Relaxed structures: P-62m Pd2Si(0001) on Fm-3m NiSi2(111)

1 cell of Pd2Si(0001) on 3 of NiSi2(111), with [11-20] along [1-21]; the film is strained by +1.8% and +1.8% in the plane and −3.3% along its normal. The learned potential PET-MAD placed the film on the substrate, for up to three pairs of terminations. DFT then relaxed up to 6 Å on each side of the interface, with the rest of the substrate held and the rest of the film rigid, and the same atoms of each slab alone.

The interface (12 Ni, 24 Pd and 36 Si atoms), relaxed in r2SCAN+rVV10:
72
Lattice="0 6.5824 0 -5.7006 -3.2912 0 0 0 38.4" pbc="T T F"
Si -1.903 -1.093 7.042
Si -3.804 2.198 7.042
Si -0.003 2.198 7.042
Ni -3.804 0.004 7.802
Ni -0.004 0.004 7.802
Ni -1.904 3.296 7.802
Si -3.804 -2.189 8.522
Si -1.903 1.102 8.522
Si -0.003 4.393 8.522
Si -3.803 0.001 10.089
Si -0.003 0.001 10.089
Si -1.903 3.292 10.089
Ni -3.803 -2.193 10.886
Ni -1.903 1.099 10.886
Ni -0.003 4.39 10.886
Si -1.902 -1.096 11.636
Si -3.802 2.196 11.636
Si -0.002 2.196 11.636
Si -5.697 1.096 13.199
Si -1.897 1.097 13.204
Si -3.797 4.388 13.204
Ni -5.699 -1.092 13.957
Ni -3.803 2.193 13.957
Ni -1.893 5.483 13.953
Si -3.799 0.002 14.758
Si -0.003 0.006 14.761
Si -1.906 3.294 14.76
Si -1.916 -1.085 16.32
Si -3.785 2.206 16.324
Si 0 2.177 16.324
Ni -3.779 -0.01 17.001
Ni -0.003 0.027 17.007
Ni -1.924 3.283 17.004
Si -0.001 4.388 17.559
Si -3.805 -2.187 18.091
Si -1.905 1.105 18.091
Pd -5.69 -2.945 19.623
Pd -3.523 -0.151 19.612
Pd -2.178 3.129 19.62
Si -0.008 4.411 19.817
Si -3.8 -2.182 21.345
Si -1.896 1.113 21.345
Pd -5.697 -0.69 21.375
Pd -4.134 2.012 21.372
Pd -1.573 5.311 21.371
Si -0.001 4.406 23.047
Pd -5.696 -2.903 23.057
Pd -3.478 -0.168 23.06
Pd -2.221 3.116 23.058
Si -3.802 -2.178 24.724
Si -1.901 1.116 24.721
Pd -4.18 1.994 24.724
Pd 0.001 2.647 24.724
Pd -1.527 5.285 24.724
Pd -5.699 -2.887 26.412
Pd -3.471 -0.179 26.412
Pd -2.236 3.117 26.412
Si -0.002 4.406 26.412
Si -3.8 -2.176 28.029
Si -1.902 1.117 28.021
Pd -4.187 1.99 28.093
Pd 0 2.654 28.092
Pd -1.518 5.283 28.092
Pd -2.196 3.134 29.747
Pd -3.505 -0.153 29.75
Pd -0.005 0.362 29.75
Si -0.001 4.405 29.887
Si -3.802 -2.177 31.121
Si -1.902 1.115 31.129
Pd -4.097 2.042 31.416
Pd -0.002 2.55 31.418
Pd -1.609 5.33 31.416

The strained slab of P-62m Pd2Si(0001) alone (24 Pd and 12 Si atoms), relaxed in r2SCAN+rVV10:
36
Lattice="0 6.5824 0 -5.7006 -3.2912 0 0 0 25.6" pbc="T T F"
Pd -5.694 -2.983 7.036
Pd -3.54 -0.126 7.038
Si -5.693 1.116 6.953
Pd -2.144 3.166 7.036
Si -3.791 -2.175 8.421
Si -1.892 1.114 8.422
Pd -5.69 -0.678 8.625
Pd -4.138 2.011 8.626
Pd -1.544 5.303 8.627
Pd -5.692 -2.894 10.321
Pd -3.463 -0.172 10.317
Si -5.693 1.116 10.268
Pd -2.218 3.116 10.32
Si -3.791 -2.177 11.959
Pd -5.689 -0.644 11.959
Si -1.89 1.116 11.957
Pd -4.169 1.994 11.96
Pd -1.516 5.285 11.96
Pd -5.688 -2.886 13.647
Pd -3.461 -0.179 13.647
Si -5.692 1.116 13.648
Pd -2.225 3.117 13.647
Si -3.79 -2.176 15.264
Pd -5.69 -0.636 15.327
Si -1.892 1.117 15.257
Pd -4.176 1.991 15.328
Pd -1.508 5.283 15.328
Pd -5.695 -2.929 16.986
Pd -3.494 -0.153 16.985
Pd -2.186 3.135 16.983
Si -5.691 1.114 17.122
Si -3.792 -2.177 18.357
Si -1.892 1.115 18.364
Pd -5.692 -0.741 18.654
Pd -4.087 2.042 18.652
Pd -1.599 5.33 18.651

The interface (12 Ni, 24 Pd and 36 Si atoms), relaxed in r2SCAN+rVV10:
72
Lattice="0 6.5824 0 -5.7006 -3.2912 0 0 0 38.4" pbc="T T F"
Si -1.903 -1.093 6.988
Si -3.804 2.198 6.988
Si -0.003 2.198 6.988
Ni -3.804 0.004 7.748
Ni -0.004 0.004 7.748
Ni -1.904 3.296 7.748
Si -3.804 -2.189 8.468
Si -1.903 1.102 8.468
Si -0.003 4.393 8.468
Si -3.803 0.001 10.036
Si -0.003 0.001 10.036
Si -1.903 3.292 10.036
Ni -3.803 -2.193 10.832
Ni -1.903 1.099 10.832
Ni -0.003 4.39 10.832
Si -1.902 -1.096 11.582
Si -3.802 2.196 11.582
Si -0.002 2.196 11.582
Si -3.798 -2.193 13.144
Si -5.697 1.099 13.144
Si -1.897 1.099 13.146
Ni -5.699 -1.095 13.91
Ni -1.899 -1.093 13.908
Ni -3.797 2.195 13.91
Si -5.698 -3.29 14.691
Si -3.805 0.001 14.692
Si -1.901 3.302 14.688
Si -1.904 -1.085 16.263
Si -3.8 2.196 16.263
Si -0.006 2.197 16.263
Ni -3.806 0.003 16.948
Ni 0 0.002 16.945
Ni -1.904 3.302 16.939
Si -3.806 -2.193 17.724
Si -0.003 4.391 17.722
Si -1.902 1.113 17.851
Pd -3.429 0.254 19.61
Pd -0.364 0.261 19.605
Pd -1.892 2.918 19.596
Si -3.794 -2.149 20.083
Si -5.689 1.148 20.08
Si -1.896 1.148 21.311
Pd -5.388 -0.869 21.396
Pd -4.101 2.422 21.394
Pd -1.891 5.171 21.396
Pd -3.406 0.266 23.084
Pd -0.38 0.269 23.082
Pd -1.894 2.89 23.087
Si -3.794 -2.15 23.224
Si -5.693 1.143 23.219
Pd -5.359 -0.86 24.781
Si -1.892 1.142 24.781
Pd -4.129 2.429 24.781
Pd -1.887 5.145 24.781
Si -3.794 -2.15 26.466
Pd -3.415 0.262 26.469
Pd -0.37 0.26 26.469
Si -5.692 1.14 26.469
Pd -1.891 2.902 26.469
Pd -5.355 -0.863 28.115
Si -1.892 1.141 28.14
Pd -4.128 2.436 28.114
Pd -1.889 5.143 28.115
Pd -3.445 0.245 29.787
Pd -0.34 0.243 29.79
Pd -1.894 2.935 29.786
Si -3.795 -2.149 29.984
Si -5.693 1.141 29.981
Pd -5.45 -0.909 31.376
Pd -4.037 2.379 31.379
Pd -1.892 5.246 31.379
Si -1.893 1.141 31.482

The strained slab of P-62m Pd2Si(0001) alone (24 Pd and 12 Si atoms), relaxed in r2SCAN+rVV10:
36
Lattice="0 6.5824 0 -5.7006 -3.2912 0 0 0 25.6" pbc="T T F"
Pd -3.495 0.226 6.925
Pd -0.283 0.224 6.928
Pd -1.893 3.004 6.926
Si -3.791 -2.139 7.247
Si -5.692 1.152 7.241
Si -1.891 1.152 8.456
Pd -5.389 -0.865 8.577
Pd -4.093 2.421 8.578
Pd -1.89 5.19 8.578
Pd -3.399 0.278 10.244
Pd -0.381 0.282 10.238
Pd -1.891 2.895 10.244
Si -3.79 -2.141 10.363
Si -5.689 1.152 10.36
Pd -5.357 -0.849 11.952
Si -1.89 1.152 11.952
Pd -4.127 2.439 11.952
Pd -1.885 5.155 11.952
Si -3.792 -2.14 13.637
Pd -3.413 0.272 13.64
Pd -0.368 0.27 13.64
Si -5.69 1.151 13.64
Pd -1.889 2.912 13.64
Pd -5.354 -0.853 15.286
Si -1.89 1.152 15.311
Pd -4.127 2.446 15.285
Pd -1.887 5.153 15.286
Pd -3.443 0.255 16.958
Pd -0.338 0.253 16.961
Pd -1.892 2.945 16.957
Si -3.793 -2.139 17.155
Si -5.691 1.151 17.152
Pd -5.448 -0.899 18.547
Pd -1.89 5.256 18.55
Pd -4.035 2.389 18.55
Si -1.891 1.151 18.653
